Relaxed structures: F-43m BeS(110) on Pm-3m BaSnO3(110)

3 cells of BeS(110) on 2 of BaSnO3(110), with [1-1-2] along [1-10]; the film is strained by −2.1% and −2.1% in the plane and +1.2% along its normal. The learned potential PET-MAD placed the film on the substrate, for up to three pairs of terminations. DFT then relaxed up to 6 Å on each side of the interface, with the rest of the substrate held and the rest of the film rigid, and the same atoms of each slab alone.

The interface (14 Ba, 33 Be, 42 O, 33 S and 14 Sn atoms), relaxed in r2SCAN+rVV10:
136
Lattice="0 5.8312 0 -8.2465 0 0 0 0 53.76" pbc="T T F"
O -6.184 4.471 7.43
O -2.061 4.471 7.43
Ba -8.245 5.684 8.439
Ba -4.122 5.684 8.439
O -8.245 2.621 8.582
O -4.122 2.621 8.582
Sn -6.183 2.974 8.679
Sn -2.06 2.974 8.679
O -6.185 1.304 9.878
O -2.061 1.304 9.878
O -6.188 4.23 10.251
O -2.065 4.23 10.251
O -4.124 0.017 11.509
O -0.001 0.017 11.509
Sn -6.185 5.826 11.513
Sn -2.062 5.826 11.513
Ba -4.126 2.889 11.56
Ba -0.003 2.889 11.56
O -6.185 1.458 12.982
O -2.062 1.458 12.982
O -6.185 4.373 12.982
O -2.062 4.373 12.982
Ba -4.123 0 14.44
Ba 0 0 14.44
Sn -6.185 2.916 14.44
O -4.123 2.916 14.44
Sn -2.062 2.916 14.44
O 0 2.916 14.44
O -6.185 1.458 15.898
O -2.062 1.458 15.898
O -6.185 4.373 15.898
O -2.062 4.373 15.898
Sn -6.185 0 17.356
O -4.123 0 17.356
Sn -2.062 0 17.356
O 0 0 17.356
Ba -4.123 2.916 17.356
Ba 0 2.916 17.356
O -6.185 1.458 18.814
O -2.062 1.458 18.814
O -6.185 4.373 18.814
O -2.062 4.373 18.814
Ba -4.123 0 20.271
Ba 0 0 20.271
Sn -6.185 2.916 20.271
O -4.123 2.916 20.271
Sn -2.062 2.916 20.271
O 0 2.916 20.271
O -6.185 1.458 21.729
O -2.062 1.458 21.729
O -6.185 4.373 21.729
O -2.062 4.373 21.729
O -4.127 0.002 23.129
Ba -0.032 2.912 23.132
O -8.236 0.015 23.214
Sn -6.172 0.001 23.173
Ba -4.093 2.9 23.191
Sn -2.068 5.829 23.209
O -2.13 4.267 24.507
O -6.078 1.403 24.705
O -6.115 4.418 24.67
O -2.166 1.348 24.791
O -0.026 2.722 25.723
Sn -6.2 2.921 26.017
O -4.116 2.822 26.124
Sn -2.017 3.007 26.131
Ba -8.184 5.803 26.112
Ba -4.098 5.805 26.114
O -1.92 4.788 27.174
O -6.739 3.833 27.634
S -6.668 0.915 28.71
S -1.3 2.507 28.695
Be -2.071 4.479 28.703
Be -7.305 2.931 28.751
S -4.106 4.596 28.972
Be -4.862 0.524 29.417
Be -1.93 1.652 30.518
S -1.258 5.543 30.465
Be -7.45 5.678 30.524
S -6.805 3.721 30.627
S -3.991 1.764 30.689
Be -4.746 3.7 30.672
S -6.777 0.774 32.3
Be -7.466 2.731 32.328
S -1.278 2.67 32.281
Be -1.919 4.647 32.278
Be -4.703 0.762 32.379
S -4.002 4.653 32.365
S -4.017 1.729 34.059
Be -1.945 1.744 34.059
S -6.766 3.673 34.059
Be -4.694 3.688 34.059
Be -7.443 5.631 34.059
S -1.268 5.617 34.059
S -6.766 0.757 35.8
Be -4.694 0.772 35.8
Be -7.443 2.716 35.8
S -1.268 2.701 35.8
S -4.017 4.645 35.8
Be -1.945 4.66 35.8
S -4.017 1.729 37.541
Be -1.945 1.744 37.541
S -6.766 3.673 37.541
Be -4.694 3.688 37.541
Be -7.443 5.631 37.541
S -1.268 5.617 37.541
S -6.766 0.757 39.283
Be -4.694 0.772 39.283
Be -7.443 2.716 39.283
S -1.268 2.701 39.283
S -4.017 4.645 39.283
Be -1.945 4.66 39.283
S -4.017 1.729 41.024
Be -1.945 1.744 41.024
S -6.766 3.673 41.024
Be -4.694 3.688 41.024
Be -7.443 5.631 41.024
S -1.268 5.617 41.024
Be -4.697 0.767 42.735
Be -7.445 2.711 42.735
Be -1.948 4.655 42.735
S -6.771 0.75 42.771
S -1.273 2.693 42.771
S -4.022 4.637 42.771
S -4.016 1.729 44.477
Be -1.942 1.746 44.548
S -6.765 3.673 44.477
Be -4.691 3.689 44.548
Be -7.44 5.633 44.548
S -1.267 5.617 44.477
Be -4.892 0.495 45.831
Be -7.64 2.438 45.831
Be -2.143 4.382 45.831
S -6.811 0.696 46.338
S -1.313 2.64 46.338
S -4.062 4.583 46.338

The strained slab of F-43m BeS(110) alone (33 Be and 33 S atoms), relaxed in r2SCAN+rVV10:
66
Lattice="0 5.8312 0 -8.2465 0 0 0 0 30.72" pbc="T T F"
S -6.784 0.712 6.554
S -1.286 2.655 6.554
S -4.035 4.599 6.554
Be -4.856 0.523 7.04
Be -7.605 2.466 7.04
Be -2.107 4.41 7.04
Be -1.92 1.76 8.339
Be -4.669 3.703 8.339
Be -7.418 5.647 8.339
S -3.995 1.74 8.417
S -6.744 3.684 8.417
S -1.246 5.628 8.417
S -6.75 0.76 10.13
S -1.252 2.703 10.13
S -4.001 4.647 10.13
Be -4.675 0.778 10.16
Be -7.424 2.722 10.16
Be -1.926 4.666 10.16
S -3.994 1.74 11.876
Be -1.922 1.755 11.876
S -6.743 3.684 11.876
Be -4.671 3.699 11.876
Be -7.42 5.643 11.876
S -1.246 5.628 11.876
S -6.743 0.769 13.617
Be -4.671 0.783 13.617
Be -7.42 2.727 13.617
S -1.246 2.712 13.617
S -3.994 4.656 13.617
Be -1.922 4.671 13.617
S -3.994 1.74 15.359
Be -1.922 1.755 15.359
S -6.743 3.684 15.359
Be -4.671 3.699 15.359
Be -7.42 5.643 15.359
S -1.246 5.628 15.359
S -6.743 0.769 17.1
Be -4.671 0.783 17.1
Be -7.42 2.727 17.1
S -1.246 2.712 17.1
S -3.994 4.656 17.1
Be -1.922 4.671 17.1
S -3.994 1.74 18.841
Be -1.922 1.755 18.841
S -6.743 3.684 18.841
Be -4.671 3.699 18.841
Be -7.42 5.643 18.841
S -1.246 5.628 18.841
S -6.748 0.761 20.589
Be -4.674 0.779 20.552
Be -7.423 2.723 20.552
S -1.25 2.705 20.589
S -3.999 4.649 20.589
Be -1.925 4.666 20.552
S -3.993 1.74 22.294
S -6.742 3.684 22.294
S -1.244 5.628 22.294
Be -1.92 1.757 22.365
Be -4.668 3.701 22.365
Be -7.417 5.644 22.365
Be -4.869 0.506 23.648
Be -7.617 2.45 23.648
Be -2.12 4.394 23.648
S -6.788 0.708 24.155
S -1.291 2.651 24.155
S -4.039 4.595 24.155
